Relaxed point defects in LiNbO3 (R-3)

Each is one defect in a periodic cell, named by the atoms that it adds and removes. Nearby atoms may have rearranged, and its site needn't be the most stable one. Unless it was free, the lattice is the bulk crystal's, which may come from another functional.

One interstitial Li atom (Li17Nb16O48, charge -1), loosely relaxed in r2SCAN:
81
Lattice="-5.209 -9.0223 0 -10.4181 0 0 -5.209 -3.0074 -9.4789" pbc="T T T"
Nb -13.026 -4.483 -9.158
Nb -15.627 -8.999 -9.15
Nb -7.809 -4.497 -9.139
Nb -10.421 -8.984 -9.049
O -14.601 -10.392 -8.352
O -17.337 -9.166 -8.352
O -14.919 -7.389 -8.41
O -6.775 -5.909 -8.4
O -14.773 -4.693 -8.426
O -9.536 -4.675 -8.351
O -12.318 -2.895 -8.39
O -9.373 -10.389 -8.329
O -12.158 -9.194 -8.307
O -9.726 -7.386 -8.301
O -12.023 -5.873 -8.347
O -7.106 -2.922 -8.345
Li -13.044 -7.484 -7.371
Li -7.823 -7.443 -7.361
Li -10.459 -2.993 -7.379
Li -5.169 -2.987 -7.444
Li -15.595 -5.986 -7.051
Li -18.28 -10.524 -6.794
Li -13.052 -10.479 -6.738
Li -10.428 -5.935 -6.647
O -14.09 -3.076 -6.107
O -16.396 -10.585 -5.913
O -11.164 -10.567 -5.872
O -13.942 -8.83 -5.858
O -8.736 -8.771 -5.861
O -8.83 -3.068 -5.87
O -11.489 -7.592 -5.847
O -16.612 -7.533 -5.807
O -13.884 -6.075 -5.772
O -8.506 -6.039 -5.774
O -6.022 -4.436 -5.842
O -11.318 -4.259 -5.815
Nb -15.662 -9.062 -5.078
Nb -10.467 -9.023 -5.064
Nb -7.752 -4.372 -5.008
Nb -13.208 -4.412 -4.931
Li -5.251 -6.038 -4.715
Nb -10.5 -3.084 -4.456
Nb -4.98 -3.015 -4.52
Nb -13.035 -7.477 -4.386
Nb -7.87 -7.469 -4.394
O -9.785 -1.414 -3.67
O -12.03 -8.926 -3.618
O -6.835 -8.906 -3.644
O -9.569 -7.68 -3.576
O -14.795 -7.644 -3.62
O -12.284 -5.971 -3.58
O -7.014 -5.955 -3.6
O -9.402 -4.381 -3.595
O -12.209 -3.187 -3.557
O -6.91 -3.247 -3.625
O -4.465 -1.395 -3.646
O -4.315 -4.648 -3.532
Li -7.784 -1.603 -2.816
Li -10.431 -5.977 -2.715
Li -2.601 -1.453 -2.716
Li -5.199 -6.008 -2.398
Li -15.613 -9.008 -2.11
Li -10.423 -8.983 -2.073
Li -7.709 -4.489 -2.091
Li -13.061 -4.516 -2.026
O -11.116 -4.591 -1.151
O -8.683 -2.773 -1.174
O -13.739 -9.052 -1.123
O -8.504 -9.082 -1.101
O -11.296 -7.303 -1.105
O -6.068 -7.302 -1.054
O -14.062 -6.065 -1.054
O -8.816 -6.104 -1.117
O -3.5 -2.808 -1.109
O -11.462 -1.579 -1.149
O -6.235 -1.586 -1.112
O -5.926 -4.589 -1.036
Nb -10.412 -2.984 -0.423
Nb -13.028 -7.487 -0.325
Nb -7.809 -7.494 -0.309
Nb -5.214 -2.976 -0.31

One interstitial Li atom (Li17Nb16O48, atomic moments summing to 0.9 μB), loosely relaxed in r2SCAN:
81
Lattice="-5.209 -9.0223 0 -10.4181 0 0 -5.209 -3.0074 -9.4789" pbc="T T T"
Nb -15.625 -8.997 -9.152
Nb -13.027 -4.486 -9.156
Nb -10.422 -8.991 -9.055
Nb -7.81 -4.495 -9.146
O -14.599 -10.387 -8.351
O -14.922 -7.389 -8.405
O -6.776 -5.908 -8.401
O -14.772 -4.687 -8.414
O -9.533 -4.679 -8.351
O -12.336 -2.897 -8.362
O -9.377 -10.391 -8.312
O -17.333 -9.171 -8.345
O -12.154 -9.197 -8.306
O -9.732 -7.391 -8.303
O -12.02 -5.872 -8.34
O -7.114 -2.922 -8.343
Li -13.043 -7.495 -7.404
Li -7.818 -7.466 -7.396
Li -10.451 -2.985 -7.415
Li -5.173 -2.997 -7.438
Li -15.614 -5.982 -7.067
Li -18.276 -10.531 -6.789
Li -13.044 -10.481 -6.76
Li -10.42 -5.971 -6.712
O -14.106 -3.1 -5.981
O -16.382 -10.597 -5.887
O -8.848 -3.074 -5.874
O -11.155 -10.584 -5.838
O -13.935 -8.829 -5.847
O -8.721 -8.78 -5.848
O -11.491 -7.603 -5.844
O -16.615 -7.529 -5.809
O -13.872 -6.078 -5.791
O -8.52 -6.054 -5.798
O -6.049 -4.422 -5.833
O -11.304 -4.305 -5.82
Nb -15.663 -9.042 -5.085
Nb -10.452 -9.008 -5.061
Nb -7.798 -4.42 -5.054
Nb -13.098 -4.465 -5.03
Li -5.243 -6.026 -4.724
Nb -13.033 -7.508 -4.379
Nb -7.859 -7.485 -4.383
Nb -10.467 -3.035 -4.426
Nb -5.101 -2.993 -4.435
O -9.769 -1.403 -3.65
O -12.021 -8.926 -3.604
O -6.823 -8.907 -3.638
O -9.568 -7.682 -3.586
O -14.803 -7.628 -3.634
O -12.299 -5.961 -3.609
O -7.022 -5.939 -3.625
O -4.283 -4.572 -3.605
O -9.386 -4.374 -3.604
O -12.2 -3.195 -3.603
O -6.919 -3.212 -3.638
O -4.485 -1.395 -3.621
Li -7.797 -1.57 -2.753
Li -10.437 -5.98 -2.699
Li -2.594 -1.459 -2.694
Li -5.193 -5.978 -2.397
Li -15.616 -8.99 -2.073
Li -7.739 -4.483 -2.071
Li -10.425 -8.981 -2.039
Li -13.044 -4.509 -2.024
O -11.11 -4.589 -1.159
O -8.686 -2.774 -1.169
O -11.462 -1.583 -1.158
O -13.73 -9.053 -1.12
O -8.502 -9.081 -1.107
O -11.301 -7.304 -1.107
O -6.07 -7.299 -1.061
O -14.06 -6.07 -1.062
O -8.821 -6.107 -1.122
O -5.918 -4.587 -1.055
O -3.504 -2.807 -1.12
O -6.239 -1.589 -1.11
Nb -10.417 -2.983 -0.418
Nb -13.026 -7.485 -0.316
Nb -7.81 -7.493 -0.311
Nb -5.212 -2.979 -0.309

One interstitial Li atom (Li39Nb38O114, charge +1), relaxed in r2SCAN:
191
Lattice="-5.209 12.0298 -4.7394 7.8136 10.526 4.7394 13.0226 -1.5037 -4.7394" pbc="T T T"
O 8.696 8.826 -8.356
O 5.902 10.632 -8.373
O 8.832 12.126 -8.337
Li 7.805 10.517 -7.428
Li 7.821 7.527 -6.791
Li 5.2 12.034 -6.767
Li 10.419 12.031 -6.783
O 6.797 5.915 -5.881
O 4.516 7.424 -5.854
O 1.725 9.214 -5.861
O 6.93 9.217 -5.863
O 12.136 9.208 -5.861
O 4.182 10.414 -5.863
O 9.391 10.409 -5.871
O 1.916 11.948 -5.862
O 12.324 11.942 -5.86
O 7.113 11.952 -5.861
O 9.53 13.73 -5.862
O 11.993 14.929 -5.861
O 9.726 16.46 -5.862
O 9.573 4.606 -5.827
O 12 5.916 -5.843
O 9.727 7.412 -5.847
O 4.341 13.726 -5.827
O 6.777 14.943 -5.827
Nb 7.801 4.525 -5.087
Nb 13.043 4.514 -5.088
Nb 0.001 9.024 -5.08
Nb 5.207 9.02 -5.076
Nb 10.415 9.027 -5.076
Nb 2.603 13.531 -5.067
Nb 7.815 13.534 -5.068
Nb 13.02 13.532 -5.078
Nb 10.422 18.045 -5.077
Li 10.437 3.013 -4.738
Nb 13.041 1.489 -4.39
Nb 5.204 6.014 -4.403
Nb 10.424 6.032 -4.394
Nb -2.603 10.526 -4.403
Nb 2.603 10.523 -4.401
Nb 7.811 10.524 -4.406
Nb 13.019 10.525 -4.404
Nb 10.42 15.037 -4.401
Nb 13.025 19.545 -4.404
Nb 5.208 15.037 -4.341
O 11.266 1.409 -3.657
O 8.615 3.076 -3.654
O 11.374 4.53 -3.66
O 8.842 0.099 -3.636
O 13.731 3.094 -3.635
O 6.259 4.611 -3.632
O 3.494 5.819 -3.609
O 8.689 5.831 -3.637
O 13.886 5.807 -3.633
O 0.689 7.6 -3.617
O 5.907 7.596 -3.618
O 11.127 7.595 -3.599
O -1.578 9.131 -3.617
O 3.634 9.127 -3.618
O 8.841 9.128 -3.622
O 14.052 9.132 -3.617
O 0.88 10.333 -3.618
O 6.089 10.33 -3.62
O 11.291 10.326 -3.624
O -1.91 12.122 -3.624
O 3.296 12.109 -3.612
O 8.512 12.111 -3.623
O 13.715 12.11 -3.617
O 1.024 13.64 -3.621
O 6.244 13.635 -3.591
O 11.447 13.639 -3.618
O -1.724 14.847 -3.621
O 3.476 14.841 -3.59
O 8.7 14.844 -3.612
O 13.908 14.84 -3.617
O 5.905 16.636 -3.591
O 11.115 16.628 -3.619
O 16.327 16.618 -3.618
O 8.846 18.153 -3.62
O 14.049 18.161 -3.61
O 11.304 19.362 -3.618
Li 5.207 3.018 -2.688
Li 15.632 3.008 -2.689
Li -2.602 7.509 -2.714
Li 2.604 7.52 -2.696
Li 7.812 7.522 -2.69
Li 13.035 7.515 -2.688
Li -0.003 12.029 -2.694
Li 5.207 12.018 -2.694
Li 10.42 12.027 -2.693
Li 15.62 12.033 -2.716
Li 2.596 16.548 -2.693
Li 7.824 16.545 -2.694
Li 13.021 16.539 -2.696
Li 10.418 21.049 -2.69
Li 10.403 3.023 -2.399
Li 2.609 4.498 -2.052
Li 0 9.025 -2.051
Li 15.617 9.025 -2.052
Li 5.211 -0.002 -2.044
Li 7.814 4.518 -2.023
Li 13.026 4.503 -2.024
Li 5.208 9.019 -2.046
Li 10.417 9.022 -2.044
Li 2.595 13.53 -2.046
Li 7.823 13.526 -2.046
Li 13.02 13.533 -2.05
Li -0.002 18.047 -2.046
Li 10.422 18.045 -2.047
Li 5.211 18.055 -2.046
O 4.323 1.698 -1.13
O 1.559 2.906 -1.106
O 6.793 2.901 -1.121
O -0.795 4.441 -1.084
O 4.517 4.427 -1.122
O 9.713 4.416 -1.088
O 1.726 6.192 -1.142
O 6.927 6.208 -1.123
O 12.138 6.199 -1.122
O 17.358 6.214 -1.116
O 4.171 7.414 -1.116
O 9.389 7.405 -1.123
O 14.598 7.407 -1.125
O 1.906 8.938 -1.118
O 7.119 8.937 -1.121
O 12.336 8.943 -1.13
O 17.524 8.945 -1.141
O 4.327 10.713 -1.118
O 9.541 10.717 -1.12
O 14.766 10.733 -1.107
O 1.572 11.921 -1.121
O 6.788 11.916 -1.128
O 12.003 11.92 -1.122
O 17.275 12.005 -1.086
O 4.514 13.439 -1.149
O 9.726 13.446 -1.12
O 14.925 13.447 -1.104
O 1.716 15.23 -1.127
O 6.943 15.232 -1.149
O 12.143 15.226 -1.118
O 4.173 16.438 -1.149
O 9.395 16.435 -1.117
O 1.904 17.962 -1.116
O 7.123 17.964 -1.128
O 4.328 19.743 -1.12
O 6.784 20.946 -1.122
Nb 5.211 15.037 -0.399
Nb 2.613 1.5 -0.336
Nb 5.207 6.018 -0.336
Nb 10.416 6.018 -0.328
Nb 2.601 10.527 -0.336
Nb 7.816 10.525 -0.338
Nb 13.023 10.522 -0.336
Nb 18.231 10.509 -0.348
Nb 10.419 15.034 -0.335
Nb 2.606 19.55 -0.335
Nb 5.209 3.011 0.336
Nb 2.608 7.525 0.336
Nb 7.811 7.52 0.339
Nb 13.026 7.517 0.334
Nb 5.21 12.027 0.326
Nb 10.421 12.027 0.337
Nb 15.612 12.026 0.347
Nb 2.601 16.54 0.328
Nb 7.814 16.542 0.328
O 5.902 4.599 1.121
O 3.626 6.125 1.123
O 8.839 6.129 1.128
O 6.087 7.328 1.121
O 11.3 7.332 1.116
O 3.293 9.103 1.13
O 8.508 9.108 1.122
O 13.722 9.106 1.117
O 6.238 10.641 1.122
O 11.459 10.632 1.116
O 3.487 11.845 1.12
O 8.7 11.837 1.123
O 13.906 11.853 1.14
O 5.91 13.629 1.088
O 11.112 13.618 1.123
O 3.638 15.13 1.087
O 8.835 15.143 1.122
O 6.076 16.347 1.087
Li 5.211 9.023 2.044
Li 10.42 9.026 2.045
Li 7.804 13.532 2.03
Li 5.182 15.02 2.395
Li 7.817 10.523 2.689
O 6.787 8.917 3.621
O 9.722 10.447 3.616
O 6.943 12.212 3.635

One interstitial Li atom (Li17Nb16O48, atomic moments summing to 0.9 μB), loosely relaxed in HSE06:
81
Lattice="-5.209 -9.0223 0 -10.4181 0 0 -5.209 -3.0074 -9.4789" pbc="T T T"
Nb -15.624 -8.996 -9.162
Nb -13.027 -4.481 -9.168
Nb -7.813 -4.489 -9.156
Nb -10.426 -8.99 -9.066
O -14.599 -10.373 -8.361
O -17.323 -9.18 -8.358
O -14.935 -7.397 -8.414
O -12.021 -5.854 -8.35
O -6.775 -5.89 -8.412
O -14.759 -4.695 -8.424
O -9.523 -4.689 -8.362
O -12.347 -2.904 -8.373
O -7.128 -2.929 -8.35
O -9.375 -10.374 -8.325
O -12.145 -9.207 -8.315
O -9.748 -7.397 -8.312
Li -13.043 -7.494 -7.41
Li -7.819 -7.465 -7.407
Li -10.449 -2.986 -7.421
Li -5.173 -2.994 -7.45
Li -15.613 -5.982 -7.062
Li -18.274 -10.527 -6.784
Li -13.046 -10.483 -6.75
Li -10.422 -5.965 -6.701
O -14.108 -3.109 -5.984
O -16.366 -10.591 -5.876
O -8.849 -3.094 -5.858
O -11.144 -10.572 -5.833
O -13.947 -8.822 -5.836
O -8.734 -8.77 -5.839
O -11.493 -7.618 -5.834
O -16.615 -7.545 -5.802
O -13.859 -6.069 -5.78
O -8.506 -6.048 -5.789
O -6.055 -4.415 -5.829
O -11.323 -4.289 -5.808
Nb -15.659 -9.042 -5.072
Nb -10.454 -9.012 -5.052
Nb -13.114 -4.458 -5.005
Nb -7.788 -4.423 -5.04
Li -5.241 -6.028 -4.722
Nb -5.09 -2.993 -4.455
Nb -13.032 -7.503 -4.388
Nb -7.857 -7.481 -4.394
Nb -10.472 -3.04 -4.436
O -6.906 -3.222 -3.652
O -9.787 -1.415 -3.66
O -12.019 -8.909 -3.615
O -6.821 -8.89 -3.647
O -9.554 -7.691 -3.596
O -14.791 -7.639 -3.64
O -12.306 -5.97 -3.617
O -7.033 -5.944 -3.632
O -4.283 -4.566 -3.603
O -9.388 -4.355 -3.617
O -12.188 -3.2 -3.606
O -4.494 -1.402 -3.634
Li -7.795 -1.571 -2.765
Li -10.434 -5.981 -2.707
Li -2.594 -1.456 -2.7
Li -5.195 -5.982 -2.398
Li -15.619 -8.992 -2.063
Li -7.741 -4.48 -2.065
Li -10.425 -8.983 -2.034
Li -13.043 -4.513 -2.015
O -8.696 -2.764 -1.159
O -8.491 -9.074 -1.098
O -13.717 -9.048 -1.115
O -11.313 -7.295 -1.098
O -6.083 -7.292 -1.051
O -14.062 -6.087 -1.05
O -8.821 -6.123 -1.112
O -11.095 -4.582 -1.149
O -3.516 -2.799 -1.109
O -11.465 -1.602 -1.147
O -6.24 -1.606 -1.101
O -5.906 -4.58 -1.044
Nb -10.412 -2.985 -0.404
Nb -13.025 -7.492 -0.309
Nb -7.811 -7.497 -0.301
Nb -5.213 -2.981 -0.3

One interstitial Li atom (Li17Nb16O48, charge -1), loosely relaxed in HSE06:
81
Lattice="-5.209 -9.0223 0 -10.4181 0 0 -5.209 -3.0074 -9.4789" pbc="T T T"
Nb -15.627 -8.998 -9.161
Nb -13.026 -4.481 -9.169
Nb -7.811 -4.492 -9.152
Nb -10.423 -8.983 -9.064
O -14.597 -10.375 -8.364
O -17.324 -9.179 -8.36
O -14.932 -7.396 -8.415
O -12.022 -5.853 -8.354
O -6.775 -5.892 -8.409
O -14.76 -4.701 -8.432
O -9.523 -4.685 -8.362
O -12.33 -2.901 -8.402
O -7.118 -2.929 -8.354
O -9.368 -10.373 -8.338
O -12.145 -9.205 -8.317
O -9.74 -7.394 -8.311
Li -5.159 -2.984 -7.453
Li -13.043 -7.484 -7.377
Li -7.822 -7.446 -7.37
Li -10.457 -2.992 -7.39
Li -15.593 -5.986 -7.041
Li -18.278 -10.528 -6.783
Li -13.051 -10.48 -6.727
Li -10.428 -5.929 -6.633
O -14.093 -3.085 -6.093
O -16.376 -10.581 -5.901
O -11.149 -10.552 -5.872
O -8.825 -3.089 -5.853
O -13.952 -8.825 -5.847
O -8.747 -8.761 -5.847
O -11.492 -7.603 -5.836
O -16.612 -7.549 -5.796
O -13.87 -6.072 -5.757
O -8.491 -6.04 -5.764
O -6.031 -4.429 -5.841
O -11.324 -4.239 -5.81
Nb -15.655 -9.065 -5.063
Nb -10.467 -9.024 -5.053
Nb -7.746 -4.38 -4.997
Nb -13.217 -4.413 -4.909
Li -5.247 -6.044 -4.709
Nb -10.504 -3.087 -4.469
Nb -4.991 -3.017 -4.539
Nb -13.032 -7.473 -4.397
Nb -7.868 -7.467 -4.404
O -6.828 -8.889 -3.652
O -9.804 -1.423 -3.677
O -4.475 -1.406 -3.665
O -12.021 -8.911 -3.631
O -14.78 -7.657 -3.626
O -9.553 -7.687 -3.585
O -12.295 -5.979 -3.584
O -7.027 -5.954 -3.608
O -9.41 -4.366 -3.612
O -6.918 -3.257 -3.638
O -12.202 -3.19 -3.567
O -4.319 -4.638 -3.541
Li -7.786 -1.601 -2.828
Li -10.433 -5.981 -2.725
Li -2.601 -1.447 -2.728
Li -5.199 -5.999 -2.405
Li -15.615 -9.009 -2.099
Li -10.422 -8.988 -2.07
Li -7.717 -4.482 -2.084
Li -13.064 -4.519 -2.017
O -8.696 -2.764 -1.161
O -8.49 -9.075 -1.094
O -13.727 -9.046 -1.114
O -11.309 -7.296 -1.098
O -6.081 -7.291 -1.05
O -8.819 -6.122 -1.109
O -11.1 -4.585 -1.142
O -3.516 -2.798 -1.101
O -11.464 -1.599 -1.142
O -6.239 -1.604 -1.102
O -14.064 -6.08 -1.047
O -5.916 -4.58 -1.026
Nb -10.411 -2.985 -0.406
Nb -13.027 -7.49 -0.317
Nb -7.808 -7.495 -0.3
Nb -5.215 -2.977 -0.297

One Li vacancy (Li15Nb16O48, charge +1), loosely relaxed in r2SCAN:
79
Lattice="-5.209 -9.0223 0 -10.4181 0 0 -5.209 -3.0074 -9.4789" pbc="T T T"
Nb -15.613 -9.051 -9.196
Nb -10.42 -9.057 -9.113
Nb -13.03 -4.527 -9.118
Nb -7.807 -4.542 -9.143
O -14.621 -10.451 -8.399
O -12.158 -9.25 -8.364
O -17.323 -9.204 -8.391
O -14.886 -7.482 -8.411
O -6.756 -5.932 -8.37
O -9.541 -4.727 -8.355
O -7.252 -2.924 -8.391
O -9.315 -10.352 -8.327
O -9.723 -7.445 -8.34
O -11.981 -5.927 -8.338
O -14.708 -4.854 -8.348
O -12.338 -2.935 -8.33
Li -7.8 -7.576 -7.589
Li -12.984 -7.562 -7.516
Li -10.41 -3.019 -7.517
Li -15.457 -6.239 -6.993
Li -13.074 -10.516 -6.921
Li -10.393 -5.984 -6.882
Li -18.361 -10.651 -6.836
O -6.193 -3.322 -5.951
O -13.936 -8.881 -5.869
O -8.694 -8.83 -5.916
O -11.463 -7.791 -5.894
O -16.629 -7.598 -5.907
O -13.741 -6.169 -5.888
O -8.338 -5.894 -5.899
O -8.933 -3.018 -5.871
O -11.366 -10.859 -5.794
O -16.418 -10.615 -5.819
O -11.335 -4.35 -5.84
O -14.057 -3.116 -5.663
Nb -15.644 -9.03 -5.069
Nb -13.042 -4.623 -5.063
Nb -10.295 -8.955 -4.972
Nb -7.916 -4.285 -4.962
Nb -7.702 -7.376 -4.513
Nb -13.018 -7.626 -4.419
Nb -10.563 -2.956 -4.421
Nb -5.077 -3.011 -4.202
O -9.544 -7.586 -3.797
O -6.825 -8.819 -3.66
O -12.32 -6.005 -3.671
O -7.002 -5.858 -3.673
O -9.383 -4.352 -3.663
O -11.974 -8.968 -3.594
O -14.743 -7.765 -3.629
O -4.191 -4.532 -3.552
O -12.192 -3.246 -3.559
O -9.806 -1.415 -3.608
O -4.451 -1.349 -3.56
O -6.87 -3.23 -3.507
Li -10.464 -6.01 -2.653
Li -5.175 -6.063 -2.611
Li -7.808 -1.519 -2.602
Li -2.568 -1.433 -2.603
Li -15.594 -9.026 -1.977
Li -13.034 -4.517 -1.98
Li -10.476 -9.093 -1.856
Li -7.736 -4.507 -1.925
O -8.519 -9.139 -1.182
O -11.311 -7.353 -1.153
O -8.832 -6.161 -1.183
O -11.09 -4.608 -1.172
O -8.68 -2.819 -1.164
O -13.721 -9.129 -1.097
O -6.065 -7.359 -1.118
O -14.058 -6.142 -1.138
O -5.9 -4.622 -1.1
O -3.503 -2.834 -1.137
O -11.447 -1.612 -1.139
O -6.234 -1.631 -1.108
Nb -7.809 -7.567 -0.381
Nb -10.401 -3.012 -0.377
Nb -13.035 -7.519 -0.327
Nb -5.212 -3.033 -0.31

One Li vacancy (Li15Nb16O48, charge +3), loosely relaxed in r2SCAN:
79
Lattice="-5.209 -9.0223 0 -10.4181 0 0 -5.209 -3.0074 -9.4789" pbc="T T T"
Nb -15.649 -9.046 -9.174
Nb -7.841 -4.559 -9.153
Nb -10.476 -9.039 -9.095
Nb -13.053 -4.546 -9.113
O -14.66 -10.471 -8.408
O -17.367 -9.221 -8.368
O -12.201 -9.244 -8.358
O -14.907 -7.492 -8.393
O -6.784 -5.939 -8.379
O -9.568 -4.734 -8.36
O -7.274 -2.926 -8.416
O -9.361 -10.352 -8.259
O -9.754 -7.444 -8.336
O -12.009 -5.933 -8.332
O -14.751 -4.856 -8.337
O -12.367 -2.949 -8.327
Li -7.839 -7.555 -7.573
Li -12.992 -7.563 -7.491
Li -10.427 -3.05 -7.515
Li -13.18 -10.527 -6.985
Li -15.453 -6.234 -6.989
Li -10.396 -6.004 -6.874
Li -18.328 -10.597 -6.806
O -6.059 -2.065 -6.167
O -6.12 -3.385 -6.112
O -13.872 -8.917 -5.86
O -8.625 -8.757 -5.87
O -11.396 -7.736 -5.851
O -16.535 -7.566 -5.886
O -13.708 -6.211 -5.888
O -8.322 -5.912 -5.896
O -8.925 -3.018 -5.877
O -16.417 -10.603 -5.81
O -11.31 -4.354 -5.837
O -14.03 -3.168 -5.727
Nb -15.575 -9.039 -5.065
Nb -13.001 -4.673 -5.075
Nb -8.025 -4.322 -4.91
Nb -10.173 -8.749 -4.826
Nb -7.548 -7.341 -4.51
Nb -12.984 -7.643 -4.409
Nb -10.606 -2.924 -4.418
Nb -4.987 -3.016 -4.28
O -9.431 -7.458 -3.69
O -12.319 -6.006 -3.654
O -6.836 -3.133 -3.728
O -11.914 -8.994 -3.604
O -6.767 -8.808 -3.637
O -14.701 -7.777 -3.621
O -6.966 -5.786 -3.646
O -9.437 -4.373 -3.639
O -12.216 -3.233 -3.565
O -9.784 -1.42 -3.607
O -4.408 -1.346 -3.65
O -4.171 -4.509 -3.542
Li -5.157 -6.053 -2.581
Li -10.464 -5.971 -2.628
Li -7.813 -1.501 -2.61
Li -2.563 -1.408 -2.618
Li -15.619 -9.024 -1.975
Li -13.055 -4.518 -1.967
Li -7.772 -4.553 -1.854
Li -10.504 -9.094 -1.789
O -8.557 -9.145 -1.199
O -8.874 -6.15 -1.161
O -11.124 -4.622 -1.151
O -13.753 -9.139 -1.089
O -11.349 -7.361 -1.141
O -6.095 -7.361 -1.1
O -14.093 -6.159 -1.088
O -5.932 -4.632 -1.093
O -8.703 -2.83 -1.148
O -3.529 -2.836 -1.138
O -11.468 -1.619 -1.146
O -6.271 -1.643 -1.11
Nb -7.848 -7.585 -0.397
Nb -10.434 -3.013 -0.376
Nb -13.057 -7.546 -0.31
Nb -5.236 -3.039 -0.317

One Li vacancy (Li15Nb16O48, charge +2, atomic moments summing to 0.8 μB), loosely relaxed in r2SCAN:
79
Lattice="-5.209 -9.0223 0 -10.4181 0 0 -5.209 -3.0074 -9.4789" pbc="T T T"
Nb -15.639 -9.048 -9.174
Nb -7.832 -4.557 -9.152
Nb -10.449 -9.062 -9.089
Nb -13.052 -4.529 -9.115
O -14.655 -10.471 -8.404
O -17.347 -9.209 -8.364
O -14.898 -7.486 -8.402
O -6.78 -5.939 -8.377
O -9.565 -4.736 -8.363
O -7.278 -2.931 -8.418
O -9.345 -10.354 -8.295
O -12.185 -9.263 -8.349
O -9.744 -7.444 -8.342
O -12.004 -5.929 -8.339
O -14.735 -4.85 -8.349
O -12.355 -2.944 -8.321
Li -7.837 -7.559 -7.605
Li -10.425 -3.05 -7.556
Li -12.981 -7.563 -7.534
Li -13.198 -10.537 -7.009
Li -15.452 -6.23 -7.015
Li -10.401 -5.999 -6.903
Li -18.334 -10.601 -6.849
O -6.154 -3.476 -6.082
O -6.16 -2.13 -6.124
O -13.87 -8.92 -5.856
O -8.628 -8.757 -5.859
O -11.39 -7.734 -5.855
O -16.525 -7.564 -5.882
O -13.713 -6.209 -5.888
O -8.326 -5.906 -5.887
O -8.937 -3.024 -5.86
O -16.423 -10.598 -5.811
O -11.326 -4.349 -5.842
O -14.057 -3.168 -5.719
Nb -15.572 -9.047 -5.059
Nb -13.018 -4.665 -5.078
Nb -8.027 -4.319 -4.886
Nb -10.171 -8.73 -4.806
Nb -7.55 -7.333 -4.524
Nb -12.983 -7.631 -4.418
Nb -10.608 -2.921 -4.43
Nb -5.017 -3.028 -4.267
O -9.428 -7.439 -3.686
O -12.318 -6 -3.662
O -6.853 -3.141 -3.683
O -4.422 -1.35 -3.664
O -11.918 -8.988 -3.615
O -6.77 -8.806 -3.647
O -14.701 -7.778 -3.625
O -6.96 -5.791 -3.649
O -9.456 -4.375 -3.637
O -12.227 -3.231 -3.581
O -9.789 -1.424 -3.608
O -4.183 -4.512 -3.544
Li -10.464 -5.966 -2.591
Li -5.16 -6.048 -2.554
Li -7.801 -1.499 -2.582
Li -2.568 -1.41 -2.599
Li -15.609 -9.027 -1.942
Li -13.047 -4.515 -1.945
Li -7.775 -4.558 -1.811
Li -10.506 -9.079 -1.743
O -8.549 -9.138 -1.204
O -8.851 -6.147 -1.157
O -11.12 -4.612 -1.154
O -8.696 -2.828 -1.167
O -13.737 -9.13 -1.094
O -6.083 -7.358 -1.113
O -11.339 -7.348 -1.14
O -14.081 -6.146 -1.113
O -5.925 -4.63 -1.099
O -3.526 -2.833 -1.149
O -11.465 -1.621 -1.149
O -6.262 -1.643 -1.116
Nb -7.83 -7.577 -0.397
Nb -10.417 -3.013 -0.379
Nb -13.057 -7.526 -0.309
Nb -5.236 -3.042 -0.32
